Relaxed point defects in ZnBeS2 (R3m)

Each is one defect in a periodic cell, named by the atoms that it adds and removes. Nearby atoms may have rearranged, and its site needn't be the most stable one. Unless it was free, the lattice is the bulk crystal's, which may come from another functional.

P in place of one S atom (Be12PS23Zn12, charge +1), loosely relaxed in r2SCAN:
48
Lattice="-7.2584 2.0953 -5.9561 -1.8146 -7.3336 -5.9561 -9.073 1.0477 5.9561" pbc="T T T"
P -9.718 -4.986 -9.709
Be -9.197 -3.012 -8.93
S -3.626 -6.199 -6.996
S -12.693 -3.16 -6.861
S -5.464 -3.126 -6.856
S -7.266 0.018 -6.856
S -9.08 -3.109 -6.848
Zn -1.905 -7.304 -5.973
Zn -14.55 -4.186 -6.019
Zn -10.865 -4.192 -5.978
Zn -7.277 -4.162 -5.963
Zn -12.696 -1.066 -5.967
Zn -9.062 -1.031 -5.928
Zn -5.462 -1.026 -5.95
S -10.133 2.342 -3.761
S -14.549 -4.213 -3.688
S -10.855 -4.206 -3.672
S -7.221 -4.247 -3.645
S -3.634 -3.984 -3.636
S -9.077 -1.152 -3.61
S -16.381 -1.065 -3.626
S -12.752 -1.131 -3.643
S -5.458 -1.058 -3.625
Be -12.659 -5.209 -3.076
Be -9.056 -5.249 -2.972
Be -5.312 -5.087 -2.974
Be -10.879 -2.163 -2.966
Be -7.269 -2.171 -2.965
Be -14.594 -2.138 -2.979
Be -3.614 -2.015 -2.945
Be -13.18 0.718 -2.833
Be -8.959 0.771 -2.796
Be -5.045 0.786 -2.825
S -9.111 -5.261 -0.902
S -7.267 -2.154 -0.891
S -10.885 -2.116 -0.897
S -12.677 1.03 -0.92
S -5.441 1.038 -0.856
S -3.626 -2.057 -0.843
S -9.058 0.992 -0.782
Zn -9.098 -3.182 0.026
Zn -12.717 -3.118 -0.002
Zn -10.896 -0.058 0.03
Zn -7.24 -0.088 0.02
Zn -3.523 0.055 -0.043
S -7.289 -0.052 2.33
S -10.903 0.027 2.326
Be -9.137 -1.071 2.977

P in place of one S atom (Be12PS23Zn12, charge +3), loosely relaxed in r2SCAN:
48
Lattice="-7.2584 2.0953 -5.9561 -1.8146 -7.3336 -5.9561 -9.073 1.0477 5.9561" pbc="T T T"
S -9.056 -5.253 -9.401
Be -9.079 -3.117 -8.902
S -12.835 -3.082 -6.928
S -9.07 -3.134 -6.856
S -5.411 -3.191 -6.831
S -7.126 0.019 -6.824
Zn -10.965 -4.192 -6.25
Zn -8.981 -1.055 -5.965
Zn -12.633 -1.023 -5.96
Zn -7.285 -4.182 -5.932
Zn -3.658 -4.184 -5.885
Zn -5.396 -1.128 -5.878
Zn -14.209 -4.424 -5.806
Zn -7.296 1.844 -5.607
S -11.024 -4.136 -3.973
S -9.071 -1.055 -3.676
S -14.534 -4.208 -3.597
S -7.368 -4.172 -3.628
S -3.642 -4.211 -3.623
S -5.448 -1.078 -3.59
S -12.709 -1.013 -3.65
S -10.864 2.098 -3.585
S -16.306 -1.019 -3.465
Be -12.665 -5.242 -3.18
Be -9.287 -5.074 -3.187
Be -10.906 -2.098 -3.243
Be -5.534 -5.218 -3.043
Be -14.461 -2.089 -2.953
Be -7.29 -2.107 -3.003
Be -3.638 -2.109 -2.995
Be -9.081 0.975 -2.963
Be -12.693 1.08 -2.981
Be -5.416 0.976 -2.927
P -10.14 -4.546 -1.101
S -10.748 -2.423 -1.101
S -12.245 -5.198 -1.046
S -7.23 -2.108 -0.881
S -3.53 -2.098 -0.909
S -12.657 0.938 -0.886
S -9.035 0.951 -0.903
S -5.35 1.045 -0.849
Zn -3.775 -0.161 0.147
Zn -10.808 -0.002 0.061
Zn -7.193 0.008 0.066
Zn -8.846 -3.043 0.318
S -10.874 -0.045 2.32
S -7.263 0.097 2.391
Be -9.022 -0.976 3.001

P in place of one S atom (Be12PS23Zn12, atomic moments summing to 0.6 μB), loosely relaxed in r2SCAN:
48
Lattice="-7.2584 2.0953 -5.9561 -1.8146 -7.3336 -5.9561 -9.073 1.0477 5.9561" pbc="T T T"
P -9.066 -5.238 -9.519
Be -9.062 -3.13 -8.982
S -12.694 -3.138 -6.859
S -9.067 -3.142 -6.862
S -5.444 -3.139 -6.861
S -3.632 -6.274 -6.85
S -7.252 -0.001 -6.849
Zn -14.504 -4.188 -5.95
Zn -10.88 -4.193 -5.966
Zn -7.261 -4.189 -5.955
Zn -9.075 -1.051 -5.961
Zn -3.632 -4.175 -5.95
S -9.09 -1.08 -3.651
S -14.476 -4.197 -3.638
S -10.883 -4.199 -3.643
S -7.27 -4.199 -3.632
S -3.639 -4.176 -3.642
S -12.703 -1.051 -3.643
S -5.436 -1.067 -3.644
S -16.315 -1.012 -3.638
S -10.923 2.093 -3.649
Be -9.106 1.027 -3.067
Be -12.685 -5.245 -3.002
Be -9.08 -5.244 -2.988
Be -5.441 -5.238 -2.995
Be -14.515 -2.096 -2.997
Be -10.888 -2.103 -2.998
Be -7.255 -2.096 -2.996
Be -3.643 -2.105 -3.002
Be -12.708 1.046 -2.996
Be -5.424 1.046 -3.026
S -9.074 -5.236 -0.87
S -10.882 -2.093 -0.903
S -7.25 -2.093 -0.904
S -3.621 -2.087 -0.905
S -12.694 1.052 -0.901
S -9.054 1.055 -0.934
S -5.443 1.054 -0.906
Zn -9.068 -3.128 0.007
Zn -5.436 -3.139 -0.003
Zn -14.508 -0.001 0.004
Zn -10.876 0.004 -0.014
Zn -7.256 0.004 -0.007
Zn -3.638 0.006 -0.002
Zn -0.025 -0.008 -0.007
S -10.885 -0.001 2.307
S -7.261 0.006 2.315
Be -9.067 -1.033 2.955

P in place of one S atom (Be12PS23Zn12, charge +2, atomic moments summing to 0.6 μB), relaxed in r2SCAN:
48
Lattice="-7.2584 2.0953 -5.9561 -1.8146 -7.3336 -5.9561 -9.073 1.0477 5.9561" pbc="T T T"
S -9.051 -5.272 -9.405
Be -9.069 -3.101 -8.931
S -12.838 -3.068 -6.897
S -9.062 -3.116 -6.87
S -7.191 -0.101 -6.877
S -5.41 -3.24 -6.849
Zn -10.952 -4.121 -6.15
Zn -7.29 -4.186 -5.937
Zn -5.405 -1.172 -5.918
Zn -9.047 -1.058 -5.923
Zn -14.342 -4.312 -5.804
Zn -7.047 1.696 -5.595
S -10.956 -4.08 -3.866
S -14.508 -4.207 -3.569
S -7.346 -4.186 -3.634
S -3.647 -4.2 -3.634
S -16.329 -1.051 -3.617
S -5.449 -1.074 -3.614
S -12.726 -0.992 -3.636
S -9.078 -1.033 -3.636
S -10.872 2.111 -3.581
Be -9.237 -5.167 -3.186
Be -12.594 -5.216 -3.126
Be -10.911 -2.038 -3.059
Be -5.515 -5.205 -3.028
Be -14.498 -2.077 -2.981
Be -7.29 -2.105 -2.99
Be -3.623 -2.087 -3.008
Be -12.732 1.093 -2.986
Be -9.079 1.007 -2.933
Be -5.406 0.983 -2.912
P -9.869 -5.059 -1.09
S -12.054 -5.181 -1.031
S -10.895 -2.03 -0.952
S -7.296 -2.13 -0.893
S -3.572 -2.09 -0.905
S -12.761 1.072 -0.892
S -9.069 1.057 -0.878
S -5.366 1.031 -0.842
Zn -12.645 -3.133 0.027
Zn -5.438 -3.089 0.015
Zn -10.896 0.047 -0.004
Zn -7.257 -0.01 -0.013
Zn -9.123 -3.071 0.07
Zn -3.764 -0.149 0.154
S -10.885 0.009 2.303
S -7.284 0.034 2.301
Be -9.061 -1.021 2.927

P in place of one S atom (Be25PS49Zn25, charge -1), relaxed in r2SCAN:
100
Lattice="-9.073 -5.2383 5.9561 0 10.4766 5.9561 -9.073 5.2383 -5.9561" pbc="T T T"
S -9.072 5.239 -3.64
Be -10.889 4.19 -2.99
Be -7.255 4.19 -2.99
Be -9.073 7.338 -2.99
S -9.074 1.048 -0.905
S -16.327 1.051 -0.892
S -12.703 1.057 -0.899
S -5.445 1.058 -0.896
S -1.817 1.051 -0.89
S -14.509 4.186 -0.899
S -10.884 4.194 -0.903
S -7.266 4.196 -0.903
S -3.639 4.188 -0.9
S -12.704 7.336 -0.905
S -9.074 7.328 -0.903
S -5.447 7.335 -0.908
S -10.879 10.475 -0.896
S -7.268 10.474 -0.901
S -9.072 13.619 -0.89
Zn -10.889 -0.001 0.01
Zn -7.258 -0.001 0.01
Zn -12.695 3.147 0.012
Zn -9.075 3.132 0.013
Zn -5.454 3.15 0.012
Zn -14.517 6.286 0.011
Zn -10.899 6.293 0.014
Zn -7.252 6.293 0.017
Zn -3.631 6.288 0.009
Zn -12.701 9.432 0.011
Zn -9.073 9.42 0.013
Zn -5.446 9.431 0.01
S -14.513 -0.001 2.317
S -10.887 -0.004 2.322
S -7.258 -0.003 2.322
S -3.633 -0.001 2.317
S -16.331 3.147 2.315
S -12.701 3.144 2.318
S -9.077 3.121 2.306
S -5.444 3.14 2.319
S -1.814 3.148 2.315
S -14.52 6.288 2.322
S -10.909 6.293 2.306
S -7.24 6.296 2.31
S -3.623 6.289 2.323
S -12.703 9.429 2.323
S -9.075 9.43 2.32
S -5.439 9.433 2.323
S -10.891 12.571 2.316
S -7.255 12.571 2.316
Be -12.696 -1.058 2.964
Be -9.072 -1.062 2.97
Be -5.449 -1.055 2.966
Be -14.512 2.099 2.964
Be -10.884 2.091 2.979
Be -7.265 2.094 2.977
Be -3.632 2.099 2.966
Be -16.337 5.25 2.964
Be -12.704 5.244 2.98
Be -9.074 5.235 2.981
Be -5.441 5.244 2.975
Be -1.808 5.248 2.967
Be -14.527 8.389 2.972
Be -10.891 8.375 2.978
Be -7.253 8.379 2.975
Be -3.617 8.389 2.975
Be -12.711 11.523 2.965
Be -9.072 11.521 2.966
Be -5.432 11.526 2.968
P -9.071 5.237 5.045
S -9.074 -1.036 5.062
S -10.913 2.087 5.059
S -7.235 2.087 5.058
S -12.723 5.222 5.061
S -5.426 5.221 5.058
S -14.506 8.378 5.064
S -10.88 8.405 5.059
S -7.267 8.406 5.057
S -3.643 8.377 5.068
Zn -9.072 1.087 5.931
Zn -10.828 4.225 5.948
Zn -12.666 7.317 5.934
Zn -5.482 7.314 5.936
Zn -9.07 -5.234 5.956
Zn -10.885 -2.084 5.954
Zn -7.261 -2.085 5.955
Zn -7.316 4.221 5.95
Zn -16.32 7.335 5.955
Zn -9.072 7.263 5.951
Zn -1.823 7.337 5.957
Zn -14.51 10.472 5.957
Zn -3.634 10.473 5.958
S -9.073 1.054 8.261
S -10.898 4.185 8.295
S -7.248 4.185 8.296
S -12.696 7.329 8.262
S -9.072 7.344 8.296
S -5.446 7.332 8.265
Be -9.073 3.156 8.922
Be -10.876 6.28 8.922
Be -7.266 6.281 8.92

Li in place of one Be atom (Be11LiS24Zn12, charge +1), relaxed in r2SCAN:
48
Lattice="-7.2584 2.0953 -5.9561 -1.8146 -7.3336 -5.9561 -9.073 1.0477 5.9561" pbc="T T T"
Zn -9.089 -5.182 -11.837
S -9.065 -5.267 -9.536
Be -9.114 -3.188 -8.903
S -3.618 -6.273 -6.851
S -12.726 -3.145 -6.934
S -9.07 -3.174 -6.81
S -5.462 -3.146 -6.838
S -7.261 0.057 -6.848
Zn -7.252 -4.324 -6.109
Zn -10.949 -4.169 -5.962
Zn -12.694 -1.087 -5.963
Zn -14.494 -4.178 -5.94
Zn -3.64 -4.195 -5.947
Zn -9.041 -1.074 -5.926
S -7.285 -5.001 -3.851
S -11.199 -4.006 -3.714
S -5.479 -1.059 -3.689
S -3.662 -4.231 -3.637
S -14.559 -4.139 -3.64
S -9.085 -1.069 -3.613
S -16.411 -1.017 -3.589
S -12.77 -0.941 -3.646
S -10.655 1.952 -3.639
Be -5.407 1.075 -3.084
Be -5.33 -5.46 -3.028
Be -12.801 -5.134 -2.971
Be -14.544 -2.054 -2.963
Be -11.028 -2.057 -2.983
Be -3.706 -2.138 -2.977
Be -12.458 1.082 -2.978
Be -8.966 0.993 -2.909
Li -9.431 -5.016 -2.82
Be -7.279 -1.59 -2.812
S -5.332 0.955 -1.049
S -3.617 -2.153 -0.897
S -10.931 -2.067 -0.9
S -7.27 -2.094 -0.857
S -12.681 1.067 -0.901
S -9.028 1.029 -0.811
S -9.071 -5.202 -0.659
Zn -14.516 0.003 -0.07
Zn -7.135 0.047 -0.065
Zn -9.149 -3.097 0.043
Zn -3.556 -0.061 -0.009
Zn -10.895 -0.001 0.017
S -6.553 0.493 2.155
S -11.002 0.012 2.335
Be -9.628 -1.278 3.164

Li in place of one Be atom (Be24LiS50Zn25, charge -1), relaxed in r2SCAN:
100
Lattice="-9.073 -5.2383 5.9561 0 10.4766 5.9561 -9.073 5.2383 -5.9561" pbc="T T T"
Zn -9.07 5.236 -5.95
S -9.07 5.236 -3.635
Be -10.884 4.189 -2.977
Be -7.257 4.188 -2.977
Be -9.071 7.331 -2.977
S -16.324 1.047 -0.885
S -9.071 1.019 -0.925
S -1.816 1.048 -0.885
S -12.695 1.052 -0.888
S -5.446 1.051 -0.888
S -14.507 4.19 -0.888
S -10.874 4.196 -0.892
S -7.267 4.196 -0.892
S -3.634 4.19 -0.887
S -12.724 7.346 -0.925
S -9.071 7.319 -0.892
S -5.417 7.346 -0.925
S -10.883 10.469 -0.889
S -7.258 10.468 -0.888
S -9.069 13.613 -0.885
Zn -14.505 -0.006 0.01
Zn -3.635 -0.005 0.009
Zn -16.327 3.148 0.009
Zn -12.686 3.15 0.015
Zn -9.072 3.102 0.003
Zn -5.456 3.149 0.014
Zn -1.814 3.15 0.009
Zn -10.92 6.304 0.003
Zn -7.222 6.305 0.002
Zn -9.071 9.411 0.014
Zn -10.891 12.564 0.009
Zn -7.248 12.564 0.01
S -7.239 -0.05 2.322
S -14.513 -0.006 2.325
S -10.901 -0.05 2.324
S -3.628 -0.006 2.323
S -9.07 2.93 2.27
S -16.331 3.143 2.324
S -12.69 3.146 2.318
S -5.451 3.146 2.316
S -1.81 3.143 2.323
S -14.563 6.292 2.323
S -3.577 6.293 2.323
S -11.066 6.388 2.27
S -7.072 6.389 2.268
S -9.07 9.414 2.316
S -12.732 9.464 2.322
S -5.408 9.464 2.323
S -10.888 12.569 2.323
S -7.252 12.569 2.324
Li -9.069 5.237 2.862
Be -12.699 -1.065 2.976
Be -9.07 -1.067 2.982
Be -5.441 -1.064 2.975
Be -10.859 2.045 2.951
Be -7.28 2.046 2.95
Be -14.491 2.106 2.954
Be -3.649 2.106 2.953
Be -16.341 5.243 2.976
Be -1.799 5.244 2.975
Be -12.728 5.282 2.951
Be -5.411 5.283 2.95
Be -14.529 8.388 2.981
Be -10.938 8.381 2.951
Be -7.2 8.381 2.95
Be -3.61 8.388 2.981
Be -12.712 11.529 2.976
Be -9.07 11.495 2.954
Be -5.427 11.529 2.975
S -9.07 -1.039 5.073
S -10.886 2.096 5.053
S -7.256 2.096 5.053
S -12.698 5.236 5.053
S -5.444 5.237 5.053
S -14.505 8.374 5.072
S -10.884 8.379 5.053
S -7.258 8.378 5.053
S -3.635 8.375 5.072
S -9.071 5.237 5.166
Zn -12.691 1.057 5.962
Zn -9.071 1.067 5.962
Zn -5.451 1.056 5.962
Zn -14.501 4.192 5.963
Zn -10.874 4.196 5.971
Zn -7.269 4.196 5.971
Zn -3.641 4.192 5.961
Zn -12.682 7.321 5.962
Zn -9.071 7.318 5.972
Zn -5.459 7.322 5.962
Zn -10.881 10.462 5.962
Zn -7.261 10.461 5.961
S -9.07 1.05 8.283
S -10.888 4.186 8.301
S -7.252 4.186 8.301
S -12.695 7.329 8.283
S -9.07 7.335 8.302
S -5.445 7.329 8.283
Be -9.07 3.147 8.936
Be -10.879 6.281 8.936
Be -7.26 6.281 8.936

Cu in place of one Be atom (Be11CuS24Zn12, charge +3), relaxed in r2SCAN:
48
Lattice="-7.2584 2.0953 -5.9561 -1.8146 -7.3336 -5.9561 -9.073 1.0477 5.9561" pbc="T T T"
S -9.06 -5.254 -9.571
Be -9.123 -3.184 -8.916
S -3.641 -6.249 -6.863
S -12.694 -3.164 -6.855
S -7.259 0.046 -6.861
S -9.066 -3.167 -6.798
S -5.449 -3.132 -6.836
Zn -7.242 -4.284 -6.088
Zn -14.518 -4.175 -5.96
Zn -1.895 -7.308 -5.925
Zn -10.899 -4.206 -5.932
Zn -3.656 -4.185 -5.917
Zn -12.675 -1.075 -5.949
Zn -9.042 -1.064 -5.924
S -7.265 -4.967 -3.81
S -5.481 -1.052 -3.684
S -3.669 -4.225 -3.614
S -14.582 -4.136 -3.649
S -11.156 -4.028 -3.607
S -9.094 -1.074 -3.61
S -16.41 -1.036 -3.602
S -12.761 -0.958 -3.643
S -10.661 1.962 -3.643
Be -5.442 1.052 -3.103
Be -5.296 -5.48 -2.981
Be -12.846 -5.2 -2.988
Be -14.552 -2.05 -2.964
Be -3.719 -2.13 -2.977
Be -11.006 -2.005 -2.957
Be -8.978 0.979 -2.953
Be -12.448 1.051 -2.973
Cu -9.388 -5.046 -2.908
Be -7.285 -1.612 -2.825
S -5.323 0.993 -1.03
S -10.93 -2.059 -0.877
S -7.254 -2.102 -0.859
S -3.607 -2.139 -0.898
S -12.68 1.082 -0.906
S -9.017 1.031 -0.832
S -9.115 -5.199 -0.727
Zn -14.519 0.011 -0.059
Zn -7.139 0.041 -0.089
Zn -9.14 -3.069 0.039
Zn -3.573 -0.064 -0.004
Zn -10.899 0.013 0.015
S -6.564 0.469 2.156
S -11.006 0.018 2.324
Be -9.617 -1.27 3.14

Cu in place of one Be atom (Be11CuS24Zn12, charge -3), relaxed in r2SCAN:
48
Lattice="-7.2584 2.0953 -5.9561 -1.8146 -7.3336 -5.9561 -9.073 1.0477 5.9561" pbc="T T T"
S -9.115 -5.263 -9.637
Be -9.047 -3.138 -9.037
S -9.042 -3.05 -7.004
S -5.562 -3.219 -6.851
S -3.623 -6.312 -6.818
S -12.528 -3.215 -6.792
S -7.278 0.011 -6.824
Zn -3.7 -4.174 -6.005
Zn -14.462 -4.133 -6.019
Zn -9.093 -1.054 -5.96
Zn -5.467 -1.126 -6.014
Zn -10.453 -4.442 -5.761
Zn -7.725 -4.465 -5.724
Cu -9.084 -5.239 -3.838
S -14.539 -4.185 -3.68
S -3.576 -4.18 -3.683
S -16.334 -1.072 -3.679
S -9.094 -1.099 -3.659
S -5.402 -1.012 -3.688
S -10.936 2.099 -3.664
S -12.727 -1.061 -3.638
S -11.131 -4.078 -3.544
S -6.991 -4.037 -3.536
Be -9.147 1.001 -3.067
Be -5.424 1.063 -3.086
Be -12.762 -5.182 -2.953
Be -14.534 -2.108 -2.961
Be -10.974 -2.104 -2.967
Be -3.612 -2.088 -3.004
Be -12.751 0.98 -2.969
Be -5.368 -5.172 -2.907
Be -7.157 -2.064 -2.906
S -5.346 1.023 -1.054
S -9.182 0.984 -1.034
S -9 -5.203 -0.922
S -10.899 -2.103 -0.868
S -3.655 -2.115 -0.912
S -12.716 1.035 -0.869
S -7.234 -1.909 -0.836
Zn -8.99 -3.134 -0.064
Zn -10.772 -6.227 -0.043
Zn -5.528 -3.189 -0.05
Zn -10.913 -0.014 0.023
Zn -3.645 -0.018 -0.011
Zn -7.257 0.521 0.198
S -10.882 0.004 2.338
S -7.28 -0.267 2.409
Be -9.051 -1.128 2.996

Cu in place of one Be atom (Be11CuS24Zn12, charge +2, atomic moments summing to 0.8 μB), relaxed in r2SCAN:
48
Lattice="-7.2584 2.0953 -5.9561 -1.8146 -7.3336 -5.9561 -9.073 1.0477 5.9561" pbc="T T T"
S -9.056 -5.258 -9.561
Be -9.118 -3.186 -8.91
S -3.644 -6.264 -6.854
S -12.709 -3.159 -6.881
S -7.256 0.049 -6.868
S -9.069 -3.163 -6.805
S -5.459 -3.143 -6.838
Zn -7.248 -4.302 -6.109
Zn -14.511 -4.184 -5.97
Zn -12.683 -1.077 -5.96
Zn -1.88 -7.305 -5.91
Zn -10.911 -4.183 -5.941
Zn -3.65 -4.191 -5.933
Zn -9.04 -1.058 -5.927
S -7.264 -4.986 -3.827
S -14.571 -4.133 -3.665
S -5.477 -1.053 -3.683
S -3.664 -4.224 -3.626
S -11.162 -4.023 -3.629
S -9.086 -1.063 -3.612
S -16.408 -1.033 -3.607
S -12.759 -0.959 -3.647
S -10.66 1.957 -3.636
Be -5.418 1.065 -3.089
Be -5.294 -5.474 -2.988
Be -12.831 -5.185 -2.969
Be -14.543 -2.053 -2.964
Be -3.711 -2.131 -2.969
Be -10.999 -2.009 -2.959
Be -12.439 1.053 -2.962
Cu -9.392 -5.034 -2.893
Be -8.966 0.995 -2.924
Be -7.279 -1.598 -2.817
S -5.343 0.971 -1.033
S -10.941 -2.058 -0.886
S -7.264 -2.103 -0.86
S -3.616 -2.145 -0.893
S -12.695 1.066 -0.9
S -9.031 1.036 -0.814
S -9.113 -5.188 -0.719
Zn -14.526 0.002 -0.057
Zn -7.15 0.041 -0.079
Zn -9.15 -3.058 0.035
Zn -3.574 -0.062 -0.002
Zn -10.897 0.013 0.016
S -6.562 0.462 2.165
S -11.002 0.015 2.327
Be -9.617 -1.275 3.14

N in place of one S atom (Be12NS23Zn12, charge +1), loosely relaxed in r2SCAN:
48
Lattice="-7.2584 2.0953 -5.9561 -1.8146 -7.3336 -5.9561 -9.073 1.0477 5.9561" pbc="T T T"
Zn -9.292 -5.174 -11.637
S -11.875 -4.892 -9.77
N -10.048 -4.909 -9.726
Be -9.453 -3.392 -9.057
S -3.6 -6.189 -6.957
S -12.699 -3.161 -6.862
S -9.099 -3.216 -6.949
S -5.494 -3.11 -6.85
S -7.286 0.072 -6.766
Zn -14.556 -4.181 -6.006
Zn -10.873 -4.208 -5.963
Zn -12.691 -1.064 -5.969
Zn -9.05 -1.14 -5.987
Zn -7.294 -4.183 -5.945
S -14.487 -4.229 -3.663
S -10.829 -4.178 -3.658
S -3.638 -4.01 -3.667
S -9.008 -1.053 -3.651
S -7.26 -4.252 -3.615
S -16.429 -1.147 -3.618
S -12.744 -1.125 -3.642
S -5.419 -1.064 -3.621
Be -12.604 -5.215 -3.047
Be -5.335 -5.052 -2.984
Be -7.271 -2.15 -2.967
Be -14.616 -2.137 -2.981
Be -10.83 -2.095 -2.971
Be -3.57 -2.04 -2.959
Be -9.1 -5.266 -2.893
Be -8.787 1.021 -2.948
Be -13.19 0.71 -2.823
Be -4.932 0.747 -2.791
S -7.264 -2.16 -0.892
S -10.86 -2.102 -0.907
S -3.6 -2.09 -0.858
S -12.654 1.033 -0.919
S -8.996 1.019 -0.884
S -9.186 -5.305 -0.787
S -5.42 1.012 -0.847
Zn -3.503 0.03 -0.061
Zn -9.082 -3.185 0.046
Zn -12.727 -3.071 -0.036
Zn -7.248 -0.097 0.031
Zn -14.528 0.043 0.006
Zn -10.826 -0.033 -0.016
S -10.86 0.024 2.309
S -7.311 -0.066 2.352
Be -9.155 -1.105 3.027

N in place of one S atom (Be12NS23Zn12, atomic moments summing to 0.6 μB), relaxed in r2SCAN:
48
Lattice="-7.2584 2.0953 -5.9561 -1.8146 -7.3336 -5.9561 -9.073 1.0477 5.9561" pbc="T T T"
Zn -9.157 -5.218 -11.571
N -9.617 -4.958 -9.67
Be -9.329 -3.449 -9.022
S -9.096 -3.193 -6.912
S -12.715 -3.147 -6.857
S -3.608 -6.307 -6.833
S -5.451 -3.147 -6.848
S -7.258 0.059 -6.776
Zn -14.527 -4.211 -5.98
Zn -7.281 -4.178 -5.957
Zn -12.694 -1.051 -5.96
Zn -9.051 -1.102 -5.974
Zn -10.895 -4.196 -5.932
S -3.69 -4.212 -3.661
S -9.038 -0.999 -3.659
S -10.934 2.128 -3.658
S -14.448 -4.229 -3.639
S -10.864 -4.19 -3.615
S -7.312 -4.193 -3.626
S -16.34 -1.097 -3.609
S -12.693 -1.056 -3.64
S -5.393 -1.099 -3.642
Be -8.947 1.32 -3.084
Be -12.613 -5.275 -2.971
Be -5.502 -5.221 -3.005
Be -3.58 -2.158 -2.99
Be -14.53 -2.068 -2.978
Be -10.843 -2.058 -2.985
Be -7.299 -2.092 -2.978
Be -12.702 1.037 -2.992
Be -9.105 -5.269 -2.92
Be -4.949 0.753 -2.848
S -9.04 1.078 -0.95
S -10.867 -2.104 -0.896
S -7.262 -2.111 -0.896
S -3.608 -2.107 -0.902
S -12.678 1.026 -0.901
S -5.468 1.044 -0.928
S -9.143 -5.286 -0.798
Zn -12.705 -3.148 -0.022
Zn -14.515 0.007 -0.023
Zn -10.837 0.001 -0.027
Zn -7.298 -0.024 0.011
Zn -3.63 -0.004 -0.003
Zn -9.065 -3.164 0.05
S -10.857 -0.027 2.309
S -7.266 -0.022 2.333
Be -9.067 -1.088 3.013

N in place of one S atom (Be25NS49Zn25, charge -1), relaxed in r2SCAN:
100
Lattice="-9.073 -5.2383 5.9561 0 10.4766 5.9561 -9.073 5.2383 -5.9561" pbc="T T T"
Zn -9.075 5.235 -5.944
S -9.073 5.236 -3.623
Be -10.887 4.189 -2.965
Be -7.259 4.187 -2.965
Be -9.075 7.332 -2.965
S -16.336 1.044 -0.905
S -12.695 1.037 -0.885
S -5.453 1.036 -0.884
S -1.816 1.041 -0.906
S -9.075 1.063 -0.876
S -14.521 4.201 -0.886
S -10.89 4.188 -0.873
S -7.259 4.188 -0.872
S -3.626 4.2 -0.885
S -12.689 7.322 -0.876
S -9.074 7.331 -0.872
S -5.46 7.323 -0.874
S -10.9 10.472 -0.884
S -7.249 10.473 -0.886
S -9.078 13.62 -0.906
Zn -14.523 -0.002 0.012
Zn -3.628 -0.009 0.013
Zn -16.334 3.138 0.012
Zn -12.71 3.136 0.023
Zn -5.438 3.136 0.024
Zn -1.812 3.133 0.011
Zn -9.074 9.433 0.025
Zn -10.892 12.574 0.013
Zn -7.265 12.576 0.012
Zn -9.075 3.158 0.067
Zn -10.874 6.274 0.067
Zn -7.276 6.273 0.07
S -14.521 -0.004 2.331
S -10.889 -0.015 2.322
S -7.259 -0.015 2.323
S -3.629 -0.007 2.332
S -16.335 3.138 2.331
S -12.704 3.14 2.335
S -5.442 3.138 2.337
S -1.813 3.14 2.331
S -14.529 6.289 2.322
S -3.619 6.287 2.323
S -12.714 9.433 2.323
S -9.075 9.429 2.337
S -5.436 9.434 2.322
S -10.891 12.572 2.332
S -7.259 12.571 2.331
S -9.074 3.142 2.377
S -10.887 6.283 2.377
S -7.261 6.282 2.381
Be -9.073 -1.09 2.938
Be -14.552 8.401 2.938
Be -3.597 8.398 2.937
Be -12.697 -1.059 2.976
Be -5.452 -1.06 2.976
Be -14.514 2.096 2.99
Be -10.865 2.084 2.992
Be -7.283 2.085 2.992
Be -3.632 2.094 2.989
Be -16.337 5.246 2.975
Be -1.81 5.247 2.977
Be -12.699 5.262 2.991
Be -5.448 5.259 2.991
Be -10.908 8.363 2.992
Be -7.241 8.364 2.992
Be -12.716 11.521 2.976
Be -9.075 11.52 2.989
Be -5.432 11.521 2.977
Be -9.075 5.235 3.392
S -9.074 -1.062 5.043
N -9.076 5.236 5
S -14.53 8.386 5.043
S -3.627 8.38 5.042
S -10.875 2.144 5.073
S -7.276 2.143 5.072
S -12.654 5.224 5.072
S -5.497 5.219 5.072
S -10.856 8.341 5.073
S -7.299 8.342 5.072
Zn -7.543 4.349 5.794
Zn -10.609 4.351 5.796
Zn -9.077 7.007 5.794
Zn -9.076 1.045 5.94
Zn -12.706 7.33 5.941
Zn -5.455 7.324 5.94
Zn -12.677 1.077 5.959
Zn -5.472 1.078 5.957
Zn -14.478 4.196 5.958
Zn -3.671 4.194 5.96
Zn -10.874 10.435 5.958
Zn -7.275 10.437 5.96
S -10.865 4.202 8.203
S -7.287 4.203 8.205
S -9.075 7.3 8.205
S -9.074 1.045 8.271
S -12.703 7.332 8.272
S -5.446 7.33 8.271
Be -9.075 3.174 8.897
Be -10.861 6.266 8.897
Be -7.289 6.267 8.898

Ge in place of one S atom (Be12GeS23Zn12, charge -2), loosely relaxed in r2SCAN:
48
Lattice="-7.2584 2.0953 -5.9561 -1.8146 -7.3336 -5.9561 -9.073 1.0477 5.9561" pbc="T T T"
Zn -9.058 -5.23 -11.811
Ge -9.082 -5.246 -9.529
Be -9.06 -3.139 -8.951
S -3.617 -6.294 -6.924
S -12.7 -3.143 -6.86
S -5.429 -3.137 -6.867
S -7.255 0.013 -6.924
S -9.06 -3.064 -6.824
Zn -14.557 -4.175 -5.971
Zn -10.852 -4.185 -6.006
Zn -7.271 -4.193 -6.012
Zn -3.635 -4.247 -5.94
Zn -9.036 -0.988 -5.902
Zn -5.495 -1.03 -5.94
S -14.467 -4.183 -3.668
S -10.88 -4.203 -3.676
S -7.236 -4.182 -3.678
S -16.303 -1.009 -3.671
S -3.646 -4.164 -3.631
S -9.11 -1.085 -3.598
S -5.431 -1.078 -3.631
S -12.701 -1.05 -3.644
S -10.94 2.081 -3.596
Be -12.707 -5.221 -3.026
Be -9.042 -5.22 -3.041
Be -5.428 -5.241 -2.997
Be -14.52 -2.096 -3.005
Be -10.876 -2.127 -2.999
Be -7.253 -2.085 -3.001
Be -3.661 -2.113 -2.994
Be -9.081 1.046 -2.966
Be -12.726 1.068 -3
Be -5.433 1.056 -2.993
S -9.061 -5.233 -0.991
S -10.902 -2.113 -0.9
S -7.255 -2.095 -0.907
S -3.62 -2.089 -0.887
S -12.727 1.046 -0.901
S -5.37 1.023 -0.867
S -9.124 1.024 -0.845
Zn -7.242 0.029 -0.057
Zn -9.082 -3.182 -0.02
Zn -5.436 -3.139 -0.005
Zn -10.929 -0.021 0.023
Zn -3.563 0.004 0.056
S -10.91 -0.016 2.32
S -7.263 0.014 2.277
Be -9.056 -1.063 2.931
